Relaxed structures from a DFT study of Ta on Cu's site at the coherent twin boundary on (111) in Cu (Fm-3m)

They can include metastable forms and reference structures, such as a clean host or a free molecule. Learned potentials proposed many of the starting structures, and made any amorphous part.

A guest at one site (Cu191Ta), relaxed in r2SCAN:
192
Lattice="7.5852 -4.3793 0 0 8.7586 0 0 0 33.0426" pbc="T T T"
Cu 5.057 -2.92 2.043
Cu 7.584 -2.918 2.038
Cu 3.792 -0.732 2.038
Cu 6.312 -0.725 2.032
Cu 2.528 1.46 2.026
Cu 5.058 1.462 2.038
Cu 1.262 3.649 2.038
Cu 3.795 3.649 2.038
Cu 6.33 3.655 2.032
Cu 0 5.839 2.043
Cu 2.528 5.829 2.032
Cu 1.265 8.027 2.038
Cu 6.329 -3.645 4.109
Cu 5.049 -1.455 4.109
Cu 7.566 -1.449 4.083
Cu 1.264 0.73 4.085
Cu 3.793 0.73 4.085
Cu 6.313 0.734 4.109
Cu 2.528 2.92 4.085
Cu 5.076 2.931 4.083
Cu 1.264 5.1 4.109
Cu 3.793 5.1 4.109
Cu 0.008 7.303 4.109
Cu 2.528 7.277 4.083
Cu 2.528 -0.032 6.12
Cu 1.236 2.206 6.12
Cu 3.821 2.206 6.12
Cu 6.305 -2.175 6.168
Cu 0.02 0.011 6.185
Cu 5.037 0.011 6.185
Cu 7.564 0.007 6.168
Cu 6.337 2.204 6.168
Cu 2.528 4.357 6.185
Cu 5.077 4.386 6.168
Cu 1.269 6.548 6.168
Cu 3.788 6.548 6.168
Cu 5.057 -2.92 8.255
Cu 7.532 -2.899 8.255
Cu 3.802 -0.786 8.255
Cu 6.306 -0.721 8.255
Ta 2.528 1.46 8.255
Cu 5.11 1.48 8.255
Cu 1.22 3.685 8.255
Cu 3.837 3.685 8.255
Cu 6.336 3.658 8.255
Cu 0 5.839 8.255
Cu 2.528 5.822 8.255
Cu 1.255 7.972 8.255
Cu 6.305 -2.175 10.342
Cu 0.02 0.011 10.325
Cu 5.037 0.011 10.325
Cu 7.564 0.007 10.342
Cu 6.337 2.204 10.342
Cu 2.528 4.357 10.325
Cu 5.077 4.386 10.342
Cu 1.269 6.548 10.342
Cu 3.788 6.548 10.342
Cu 2.528 -0.032 10.39
Cu 1.236 2.206 10.39
Cu 3.821 2.206 10.39
Cu 6.329 -3.645 12.401
Cu 5.049 -1.455 12.401
Cu 7.566 -1.449 12.427
Cu 1.264 0.73 12.425
Cu 3.793 0.73 12.425
Cu 6.313 0.734 12.401
Cu 2.528 2.92 12.425
Cu 5.076 2.931 12.427
Cu 1.264 5.1 12.401
Cu 3.793 5.1 12.401
Cu 0.008 7.303 12.401
Cu 2.528 7.277 12.427
Cu 5.057 -2.92 14.467
Cu 7.584 -2.918 14.472
Cu 3.792 -0.732 14.472
Cu 6.312 -0.725 14.479
Cu 2.528 1.46 14.484
Cu 5.058 1.462 14.472
Cu 1.262 3.649 14.472
Cu 3.795 3.649 14.472
Cu 6.33 3.655 14.479
Cu 0 5.839 14.467
Cu 2.528 5.829 14.479
Cu 1.265 8.027 14.472
Cu 3.792 -2.189 16.532
Cu 6.321 -2.19 16.532
Cu 0.004 0.002 16.535
Cu 2.528 -0.002 16.535
Cu 5.053 0.002 16.535
Cu 1.262 2.191 16.535
Cu 3.794 2.191 16.535
Cu 6.321 2.19 16.532
Cu 0 4.379 16.532
Cu 2.528 4.375 16.535
Cu 5.057 4.379 16.532
Cu 1.264 6.569 16.532
Cu 2.528 -1.461 18.596
Cu 5.058 -1.459 18.591
Cu 1.266 0.731 18.595
Cu 3.791 0.731 18.595
Cu 6.321 0.728 18.591
Cu -0.001 2.92 18.596
Cu 2.528 2.918 18.595
Cu 5.058 2.92 18.596
Cu 7.584 2.92 18.591
Cu 1.266 5.11 18.591
Cu 3.791 5.11 18.591
Cu 6.321 5.108 18.591
Cu 5.057 -2.92 20.65
Cu 0 5.839 20.65
Cu 1.263 -0.73 20.652
Cu 3.794 -0.73 20.652
Cu 6.32 -0.729 20.655
Cu 0 1.459 20.652
Cu 2.528 1.46 20.657
Cu 5.057 1.459 20.652
Cu 6.322 3.65 20.655
Cu 1.265 3.65 20.652
Cu 3.792 3.65 20.652
Cu 2.528 5.838 20.655
Cu 3.794 -2.19 22.711
Cu 6.32 -2.19 22.711
Cu 0.001 0 22.713
Cu 2.528 -0.001 22.712
Cu 5.056 0 22.713
Cu 1.263 2.19 22.712
Cu 3.794 2.19 22.712
Cu 6.322 2.189 22.711
Cu 0 4.38 22.711
Cu 2.528 4.378 22.713
Cu 5.057 4.38 22.711
Cu 1.263 6.569 22.711
Cu 6.321 -3.65 24.776
Cu 5.057 -1.46 24.776
Cu 7.584 -1.459 24.776
Cu 1.265 0.73 24.776
Cu 3.792 0.73 24.776
Cu 6.321 0.729 24.776
Cu 2.528 2.919 24.776
Cu 5.058 2.92 24.776
Cu 1.265 5.11 24.776
Cu 3.792 5.11 24.776
Cu -0.001 7.299 24.776
Cu 2.528 7.297 24.776
Cu 3.794 -2.19 26.842
Cu 6.32 -2.19 26.842
Cu 0.001 0 26.839
Cu 2.528 -0.001 26.841
Cu 5.056 0 26.839
Cu 1.263 2.19 26.841
Cu 3.794 2.19 26.841
Cu 6.322 2.189 26.842
Cu 0 4.38 26.842
Cu 2.528 4.378 26.839
Cu 5.057 4.38 26.842
Cu 1.263 6.569 26.842
Cu 5.057 -2.92 28.903
Cu 1.263 -0.73 28.9
Cu 3.794 -0.73 28.9
Cu 6.32 -0.729 28.897
Cu 0 1.459 28.9
Cu 2.528 1.46 28.896
Cu 5.057 1.459 28.9
Cu 6.322 3.65 28.897
Cu 1.265 3.65 28.9
Cu 3.792 3.65 28.9
Cu 0 5.839 28.903
Cu 2.528 5.838 28.897
Cu 2.528 -1.461 30.957
Cu 5.058 -1.459 30.962
Cu 1.266 0.731 30.958
Cu 3.791 0.731 30.958
Cu 6.321 0.728 30.962
Cu -0.001 2.92 30.957
Cu 2.528 2.918 30.958
Cu 5.058 2.92 30.957
Cu 7.584 2.92 30.962
Cu 1.266 5.11 30.962
Cu 3.791 5.11 30.962
Cu 6.321 5.108 30.962
Cu 3.792 -2.189 33.021
Cu 6.321 -2.19 33.021
Cu 0.004 0.002 33.018
Cu 2.528 -0.002 33.018
Cu 5.053 0.002 33.018
Cu 1.262 2.191 33.018
Cu 3.794 2.191 33.018
Cu 6.321 2.19 33.021
Cu 0 4.379 33.021
Cu 2.528 4.375 33.018
Cu 5.057 4.379 33.021
Cu 1.264 6.569 33.021

A guest at one site (Cu191Ta), relaxed in r2SCAN:
192
Lattice="7.5852 -4.3793 0 0 8.7586 0 0 0 33.0426" pbc="T T T"
Cu 5.039 -2.909 2.022
Cu 1.264 -0.73 2.028
Cu 3.787 -0.726 2.044
Cu 6.32 -0.736 2.044
Cu 0 1.46 2.028
Cu 2.547 1.47 2.022
Cu 5.063 1.462 2.044
Cu 1.265 3.643 2.044
Cu 6.321 3.649 2.028
Cu 3.798 3.653 2.044
Cu 0 5.818 2.022
Cu 2.522 5.842 2.044
Cu 6.292 -3.633 4.066
Cu 2.518 -1.454 4.115
Cu 5.042 -1.453 4.106
Cu 1.293 0.747 4.066
Cu 3.806 0.739 4.106
Cu 6.323 0.713 4.106
Cu 0 2.907 4.115
Cu 2.543 2.926 4.106
Cu 5.067 2.926 4.115
Cu 1.263 5.093 4.106
Cu 3.779 5.119 4.106
Cu 0 7.265 4.066
Cu 3.792 -2.189 6.186
Cu 6.293 -2.144 6.186
Ta 0 0 6.194
Cu 2.582 0.001 6.186
Cu 5.057 0 6.184
Cu 6.295 2.143 6.186
Cu 1.292 2.235 6.186
Cu 3.793 2.19 6.186
Cu 0 4.379 6.186
Cu 2.528 4.379 6.184
Cu 5.003 4.38 6.186
Cu 1.29 6.522 6.186
Cu 5.068 -2.926 8.269
Cu 1.297 -0.749 8.312
Cu 3.806 -0.738 8.27
Cu 6.321 -0.714 8.27
Cu 0 1.497 8.312
Cu 2.518 1.453 8.269
Cu 5.043 1.452 8.27
Cu 3.779 3.642 8.27
Cu 6.289 3.631 8.312
Cu 1.264 3.665 8.27
Cu 2.542 5.831 8.27
Cu 0 5.852 8.269
Cu 3.789 -2.187 10.337
Cu 0 0 10.348
Cu 5.057 0 10.338
Cu 3.797 2.192 10.337
Cu 0 4.375 10.337
Cu 2.528 4.379 10.338
Cu 6.312 -2.183 10.357
Cu 2.538 0.004 10.357
Cu 1.273 2.196 10.357
Cu 6.319 2.179 10.357
Cu 5.047 4.383 10.357
Cu 1.266 6.558 10.357
Cu 6.321 -3.649 12.408
Cu 2.526 -1.458 12.408
Cu 5.051 -1.458 12.407
Cu 1.265 0.73 12.408
Cu 3.797 0.734 12.407
Cu 6.322 0.724 12.407
Cu 0 2.916 12.408
Cu 2.534 2.922 12.407
Cu 5.059 2.921 12.408
Cu 1.263 5.103 12.407
Cu 3.788 5.113 12.407
Cu 0 7.298 12.408
Cu 5.057 -2.92 14.466
Cu 1.264 -0.73 14.468
Cu 3.79 -0.728 14.468
Cu 6.321 -0.733 14.468
Cu 0 1.46 14.468
Cu 2.528 1.46 14.466
Cu 5.059 1.461 14.468
Cu 1.265 3.647 14.468
Cu 6.321 3.649 14.468
Cu 3.795 3.651 14.468
Cu 0 5.84 14.466
Cu 2.526 5.84 14.468
Cu 3.792 -2.19 16.528
Cu 6.321 -2.19 16.529
Cu 0 0 16.526
Cu 2.528 0 16.529
Cu 5.057 0 16.525
Cu 1.264 2.189 16.529
Cu 3.793 2.19 16.528
Cu 6.321 2.19 16.529
Cu 0 4.379 16.528
Cu 2.528 4.379 16.525
Cu 5.058 4.379 16.529
Cu 1.264 6.57 16.529
Cu 6.322 -3.65 18.588
Cu 2.528 -1.46 18.589
Cu 5.058 -1.459 18.588
Cu 1.263 0.729 18.588
Cu 3.793 0.729 18.588
Cu 6.32 0.73 18.588
Cu 0 2.919 18.589
Cu 2.528 2.921 18.588
Cu 5.057 2.92 18.589
Cu 1.265 5.109 18.588
Cu 3.792 5.108 18.588
Cu 0 7.3 18.588
Cu 5.058 -2.92 20.646
Cu 1.265 -0.73 20.649
Cu 3.793 -0.73 20.649
Cu 6.321 -0.729 20.649
Cu 0 1.46 20.649
Cu 2.527 1.459 20.646
Cu 5.056 1.459 20.649
Cu 3.792 3.649 20.649
Cu 6.321 3.649 20.649
Cu 1.264 3.65 20.649
Cu 0 5.84 20.646
Cu 2.529 5.838 20.649
Cu 3.793 -2.19 22.707
Cu 6.32 -2.189 22.707
Cu 0 0 22.708
Cu 2.529 0 22.707
Cu 5.057 0 22.708
Cu 1.265 2.19 22.707
Cu 3.792 2.189 22.707
Cu 6.321 2.189 22.707
Cu 0 4.38 22.707
Cu 2.528 4.379 22.708
Cu 5.056 4.38 22.707
Cu 1.264 6.568 22.707
Cu 6.32 -3.649 24.772
Cu 2.528 -1.46 24.771
Cu 5.057 -1.459 24.773
Cu 1.265 0.73 24.772
Cu 3.793 0.729 24.773
Cu 6.32 0.73 24.773
Cu 0 2.919 24.771
Cu 2.528 2.92 24.773
Cu 5.057 2.92 24.771
Cu 1.265 5.109 24.773
Cu 3.792 5.108 24.773
Cu 0 7.298 24.772
Cu 3.792 -2.189 26.835
Cu 6.322 -2.189 26.838
Cu 0 0 26.832
Cu 2.529 -0.001 26.838
Cu 5.057 0 26.84
Cu 1.264 2.19 26.838
Cu 3.793 2.19 26.835
Cu 6.32 2.19 26.838
Cu 0 4.379 26.835
Cu 2.528 4.379 26.84
Cu 5.057 4.378 26.838
Cu 1.265 6.569 26.838
Cu 5.056 -2.919 28.894
Cu 1.262 -0.729 28.895
Cu 3.793 -0.731 28.898
Cu 6.322 -0.729 28.898
Cu 0 1.457 28.895
Cu 2.529 1.46 28.894
Cu 5.056 1.46 28.898
Cu 3.793 3.648 28.898
Cu 1.263 3.65 28.898
Cu 6.323 3.651 28.895
Cu 0 5.839 28.894
Cu 2.53 5.84 28.898
Cu 6.32 -3.649 30.956
Cu 2.525 -1.458 30.955
Cu 5.057 -1.461 30.958
Cu 1.266 0.731 30.956
Cu 3.792 0.73 30.958
Cu 6.321 0.731 30.958
Cu 0 2.915 30.955
Cu 2.528 2.919 30.958
Cu 5.061 2.922 30.955
Cu 1.264 5.11 30.958
Cu 3.794 5.109 30.958
Cu 0 7.297 30.956
Cu 3.784 -2.185 33.011
Cu 6.319 -2.19 33.02
Cu 0 0 33.009
Cu 2.529 0.002 33.02
Cu 5.057 0 33.02
Cu 1.266 2.189 33.02
Cu 3.801 2.195 33.011
Cu 6.322 2.188 33.02
Cu 0 4.369 33.011
Cu 2.528 4.379 33.02
Cu 5.056 4.381 33.02
Cu 1.263 6.568 33.02

A guest at one site (Cu191Ta), relaxed in r2SCAN:
192
Lattice="7.5852 -4.3793 0 0 8.7586 0 0 0 33.0426" pbc="T T T"
Cu 5.043 -2.91 2.042
Cu 7.555 -2.902 2
Cu 6.306 -0.723 2.042
Cu 2.558 1.477 2
Cu 5.071 1.469 2.042
Cu 3.808 3.657 2.042
Cu 0.001 5.822 2.042
Cu 2.527 5.822 2.042
Cu 1.264 7.994 2
Cu 3.782 -0.724 2.05
Cu 1.264 3.637 2.05
Cu 6.332 3.656 2.05
Cu 5.056 -1.459 4.123
Cu 7.558 -1.414 4.123
Ta 1.264 0.73 4.123
Cu 3.846 0.73 4.123
Cu 6.321 0.73 4.123
Cu 5.058 2.92 4.123
Cu 7.559 2.873 4.123
Cu 2.556 2.966 4.123
Cu 1.264 5.108 4.123
Cu 3.793 5.109 4.123
Cu 6.268 5.11 4.123
Cu 2.555 7.252 4.123
Cu 3.808 -2.197 6.203
Cu 6.331 -2.196 6.195
Cu 2.558 -0.017 6.245
Cu 5.071 -0.01 6.203
Cu 1.264 2.224 6.245
Cu 3.782 2.184 6.195
Cu 6.306 2.183 6.203
Cu 0.002 4.396 6.203
Cu 2.527 4.396 6.203
Cu 5.043 4.369 6.203
Cu 7.555 4.362 6.245
Cu 1.264 6.581 6.195
Cu 1.264 -0.729 8.285
Cu 3.811 -0.741 8.293
Cu 6.327 -0.732 8.271
Cu 0.001 1.459 8.285
Cu 2.528 1.459 8.285
Cu 5.052 1.456 8.271
Cu 7.584 1.466 8.271
Cu 3.787 3.647 8.271
Cu 6.302 3.639 8.293
Cu 1.264 3.671 8.293
Cu 2.529 5.845 8.271
Cu 5.061 5.835 8.271
Cu 6.319 -2.188 10.341
Cu 2.53 -0.001 10.345
Cu 5.061 0.002 10.347
Cu 7.581 0.003 10.347
Cu 1.264 2.192 10.345
Cu 3.795 2.191 10.341
Cu 6.321 2.185 10.347
Cu 2.533 4.382 10.347
Cu 5.052 4.382 10.347
Cu 7.583 4.378 10.345
Cu 1.264 6.566 10.341
Cu 3.793 6.564 10.347
Cu 6.321 -3.648 12.404
Cu 5.056 -1.459 12.4
Cu 7.584 -1.461 12.404
Cu 1.264 0.73 12.403
Cu 3.792 0.731 12.404
Cu 6.321 0.73 12.411
Cu 2.529 2.919 12.404
Cu 5.058 2.92 12.4
Cu 1.264 5.108 12.4
Cu 3.793 5.109 12.411
Cu 0.001 7.298 12.404
Cu 2.527 7.298 12.404
Cu 5.057 -2.918 14.464
Cu 1.264 -0.729 14.464
Cu 3.792 -0.73 14.464
Cu 6.32 -0.731 14.464
Cu 0.001 1.459 14.464
Cu 2.528 1.459 14.464
Cu 5.056 1.462 14.464
Cu 1.264 3.649 14.464
Cu 3.794 3.648 14.464
Cu 6.321 3.65 14.464
Cu 0.002 5.839 14.464
Cu 2.527 5.839 14.464
Cu 6.322 -2.19 16.525
Cu 0 0 16.524
Cu 2.529 0 16.524
Cu 5.057 0.001 16.523
Cu 7.584 0 16.523
Cu 1.264 2.19 16.524
Cu 3.792 2.189 16.525
Cu 6.322 2.189 16.523
Cu 2.529 4.379 16.523
Cu 5.056 4.38 16.523
Cu 1.264 6.57 16.525
Cu 3.792 6.568 16.523
Cu 6.321 -3.649 18.585
Cu 2.528 -1.46 18.585
Cu 5.057 -1.46 18.581
Cu 1.264 0.73 18.584
Cu 3.792 0.73 18.585
Cu 6.321 0.73 18.586
Cu 0 2.919 18.585
Cu 2.528 2.919 18.585
Cu 5.057 2.92 18.581
Cu 1.264 5.109 18.581
Cu 3.793 5.109 18.586
Cu 0 7.299 18.585
Cu 5.057 -2.919 20.644
Cu 1.264 -0.73 20.644
Cu 3.794 -0.731 20.643
Cu 6.32 -0.731 20.644
Cu 0 1.46 20.644
Cu 2.529 1.46 20.644
Cu 5.056 1.461 20.644
Cu 3.793 3.649 20.644
Cu 6.32 3.649 20.643
Cu 1.264 3.651 20.643
Cu 0.001 5.839 20.644
Cu 2.528 5.839 20.644
Cu 6.322 -2.19 22.705
Cu 2.53 -0.001 22.701
Cu 5.057 0.001 22.703
Cu 7.584 0 22.703
Cu 1.264 2.191 22.701
Cu 3.791 2.189 22.705
Cu 6.321 2.189 22.703
Cu 2.529 4.379 22.703
Cu 5.056 4.38 22.703
Cu 7.584 4.379 22.701
Cu 1.264 6.571 22.705
Cu 3.792 6.568 22.703
Cu 2.529 -1.46 24.769
Cu 5.056 -1.46 24.766
Cu 1.264 0.73 24.763
Cu 3.793 0.729 24.769
Cu 6.321 0.73 24.771
Cu 0.001 2.92 24.769
Cu 2.528 2.92 24.769
Cu 5.057 2.92 24.766
Cu 7.584 2.92 24.769
Cu 1.264 5.109 24.766
Cu 3.793 5.109 24.771
Cu 6.321 5.108 24.769
Cu 3.794 -2.189 26.835
Cu 6.321 -2.189 26.83
Cu 0.002 0.001 26.831
Cu 2.526 0.001 26.831
Cu 5.057 -0.001 26.835
Cu 1.264 2.187 26.831
Cu 3.793 2.19 26.83
Cu 6.32 2.19 26.835
Cu 0.001 4.38 26.835
Cu 2.527 4.38 26.835
Cu 5.057 4.378 26.835
Cu 1.264 6.569 26.83
Cu 5.058 -2.92 28.894
Cu 7.584 -2.919 28.891
Cu 3.789 -0.728 28.89
Cu 6.322 -0.731 28.894
Cu 2.53 1.461 28.891
Cu 5.056 1.46 28.894
Cu 1.264 3.645 28.89
Cu 3.792 3.649 28.894
Cu 6.325 3.652 28.89
Cu 0 5.84 28.894
Cu 2.528 5.84 28.894
Cu 1.264 8.027 28.891
Cu 5.048 -1.455 30.946
Cu 1.264 0.73 30.944
Cu 5.066 2.925 30.946
Cu 1.264 5.099 30.946
Cu 6.32 -3.648 30.955
Cu 7.583 -1.46 30.955
Cu 3.793 0.732 30.955
Cu 6.321 0.73 30.956
Cu 2.53 2.919 30.955
Cu 3.793 5.109 30.956
Cu 0.001 7.297 30.955
Cu 2.527 7.297 30.955
Cu 6.302 -2.179 33
Cu 0 0 33.005
Cu 2.528 0 33.005
Cu 5.051 0.004 33.022
Cu 7.584 -0.007 33.022
Cu 1.264 2.19 33.005
Cu 3.811 2.2 33
Cu 6.327 2.192 33.022
Cu 2.529 4.373 33.022
Cu 5.062 4.383 33.022
Cu 1.264 6.547 33
Cu 3.786 6.572 33.022

A guest at one site (Cu191Ta), relaxed in r2SCAN:
192
Lattice="7.5852 -4.3793 0 0 8.7586 0 0 0 33.0426" pbc="T T T"
Cu 5.057 -2.92 2.059
Cu 7.532 -2.919 2.059
Cu 3.819 -0.776 2.059
Cu 6.321 -0.73 2.059
Ta 2.528 1.46 2.059
Cu 5.11 1.46 2.059
Cu 6.321 3.65 2.059
Cu 1.237 3.696 2.059
Cu 3.82 3.696 2.059
Cu 0 5.839 2.059
Cu 2.528 5.839 2.059
Cu 1.238 7.982 2.059
Cu 5.072 -1.467 4.14
Cu 2.528 -1.448 4.132
Cu 6.335 0.72 4.14
Cu 0.011 2.913 4.132
Cu 5.046 2.913 4.132
Cu 7.57 2.912 4.14
Cu 1.266 5.126 4.14
Cu 3.791 5.126 4.14
Cu 6.307 5.1 4.14
Cu 1.234 0.713 4.181
Cu 3.822 0.713 4.181
Cu 2.528 2.954 4.181
Cu 3.793 -2.183 6.202
Cu 6.326 -2.194 6.202
Cu 2.528 0 6.217
Cu 5.075 -0.011 6.223
Cu 1.264 2.19 6.217
Cu 3.793 2.19 6.217
Cu 6.316 2.186 6.202
Cu 0.006 4.377 6.202
Cu 2.528 4.401 6.223
Cu 5.051 4.377 6.202
Cu 7.567 4.369 6.223
Cu 1.263 6.575 6.202
Cu 5.057 -2.92 8.274
Cu 1.262 -0.729 8.272
Cu 3.795 -0.729 8.272
Cu 6.33 -0.735 8.282
Cu -0.001 1.458 8.272
Cu 2.528 1.46 8.283
Cu 5.057 1.458 8.272
Cu 6.312 3.644 8.282
Cu 1.266 3.651 8.272
Cu 3.791 3.651 8.272
Cu 0 5.839 8.274
Cu 2.528 5.849 8.282
Cu 3.794 -2.187 10.343
Cu 6.323 -2.192 10.343
Cu -0.001 0 10.337
Cu 2.528 -0.002 10.34
Cu 5.057 0 10.337
Cu 1.263 2.191 10.34
Cu 3.794 2.191 10.34
Cu 6.319 2.187 10.343
Cu 0.003 4.379 10.343
Cu 2.528 4.38 10.337
Cu 5.054 4.379 10.343
Cu 1.263 6.572 10.343
Cu 2.528 -1.46 12.402
Cu 5.059 -1.459 12.4
Cu 1.264 0.73 12.398
Cu 3.793 0.73 12.398
Cu 6.321 0.728 12.4
Cu 0 2.92 12.402
Cu 2.528 2.92 12.398
Cu 5.057 2.92 12.402
Cu 7.583 2.921 12.4
Cu 1.266 5.11 12.4
Cu 3.791 5.11 12.4
Cu 6.321 5.107 12.4
Cu 5.057 -2.92 14.457
Cu 1.264 -0.73 14.459
Cu 3.793 -0.73 14.459
Cu 6.321 -0.73 14.463
Cu 0 1.459 14.459
Cu 2.528 1.46 14.461
Cu 5.057 1.459 14.459
Cu 1.265 3.649 14.459
Cu 3.792 3.649 14.459
Cu 6.321 3.649 14.463
Cu 0 5.839 14.457
Cu 2.528 5.839 14.463
Cu 3.794 -2.189 16.52
Cu 6.32 -2.191 16.52
Cu 0.001 0.001 16.519
Cu 2.528 -0.001 16.52
Cu 5.056 0.001 16.519
Cu 1.263 2.19 16.52
Cu 3.794 2.19 16.52
Cu 6.321 2.188 16.52
Cu 0.001 4.38 16.52
Cu 2.528 4.378 16.519
Cu 5.056 4.38 16.52
Cu 1.263 6.569 16.52
Cu 6.321 -3.65 18.58
Cu 5.057 -1.459 18.58
Cu 7.584 -1.459 18.58
Cu 1.264 0.73 18.58
Cu 3.793 0.73 18.58
Cu 6.321 0.729 18.58
Cu 2.528 2.919 18.58
Cu 5.058 2.92 18.58
Cu 1.265 5.109 18.58
Cu 3.792 5.109 18.58
Cu -0.001 7.299 18.58
Cu 2.528 7.298 18.58
Cu 5.057 -2.92 20.637
Cu 1.264 -0.73 20.639
Cu 3.793 -0.73 20.639
Cu 6.32 -0.729 20.643
Cu 0 1.46 20.639
Cu 2.528 1.46 20.639
Cu 5.057 1.46 20.639
Cu 1.264 3.649 20.639
Cu 3.792 3.649 20.639
Cu 6.322 3.65 20.643
Cu 0 5.839 20.637
Cu 2.528 5.838 20.643
Cu 3.794 -2.19 22.699
Cu 6.32 -2.191 22.699
Cu 0.001 0 22.7
Cu 2.528 0 22.697
Cu 5.056 0 22.7
Cu 1.264 2.19 22.697
Cu 3.792 2.19 22.697
Cu 6.322 2.188 22.699
Cu 0.001 4.381 22.699
Cu 2.528 4.378 22.7
Cu 5.056 4.381 22.699
Cu 1.262 6.569 22.699
Cu 2.528 -1.46 24.761
Cu 5.058 -1.459 24.766
Cu 1.266 0.731 24.762
Cu 3.791 0.731 24.762
Cu 6.321 0.728 24.766
Cu 0 2.92 24.761
Cu 2.528 2.917 24.762
Cu 5.057 2.92 24.761
Cu 7.584 2.92 24.766
Cu 1.265 5.11 24.766
Cu 3.791 5.11 24.766
Cu 6.321 5.108 24.766
Cu 3.792 -2.189 26.83
Cu 6.322 -2.19 26.83
Cu 0.004 0.002 26.827
Cu 2.528 -0.002 26.828
Cu 5.053 0.002 26.827
Cu 1.263 2.19 26.828
Cu 3.794 2.19 26.828
Cu 6.32 2.189 26.83
Cu 0.001 4.379 26.83
Cu 2.528 4.375 26.827
Cu 5.056 4.379 26.83
Cu 1.265 6.57 26.83
Cu 5.057 -2.92 28.892
Cu 1.265 -0.731 28.891
Cu 3.791 -0.731 28.891
Cu 6.312 -0.725 28.882
Cu -0.001 1.462 28.891
Cu 2.528 1.46 28.88
Cu 5.057 1.462 28.891
Cu 1.262 3.649 28.891
Cu 3.795 3.649 28.891
Cu 6.33 3.654 28.882
Cu 0 5.839 28.892
Cu 2.528 5.829 28.882
Cu 7.566 -1.449 30.935
Cu 1.264 0.73 30.941
Cu 3.792 0.73 30.941
Cu 2.528 2.919 30.941
Cu 5.076 2.93 30.935
Cu 2.528 7.277 30.935
Cu 6.326 -3.645 30.958
Cu 5.051 -1.457 30.958
Cu 6.316 0.734 30.958
Cu 1.263 5.102 30.958
Cu 3.793 5.102 30.958
Cu 0.006 7.301 30.958
Cu 6.307 -2.18 33.021
Cu 0.011 0.006 33.028
Cu 2.528 -0.034 32.978
Cu 5.046 0.006 33.028
Cu 7.57 0.007 33.021
Cu 1.234 2.207 32.978
Cu 3.822 2.207 32.978
Cu 6.335 2.199 33.021
Cu 2.528 4.367 33.028
Cu 5.072 4.387 33.021
Cu 1.266 6.552 33.021
Cu 3.791 6.552 33.021
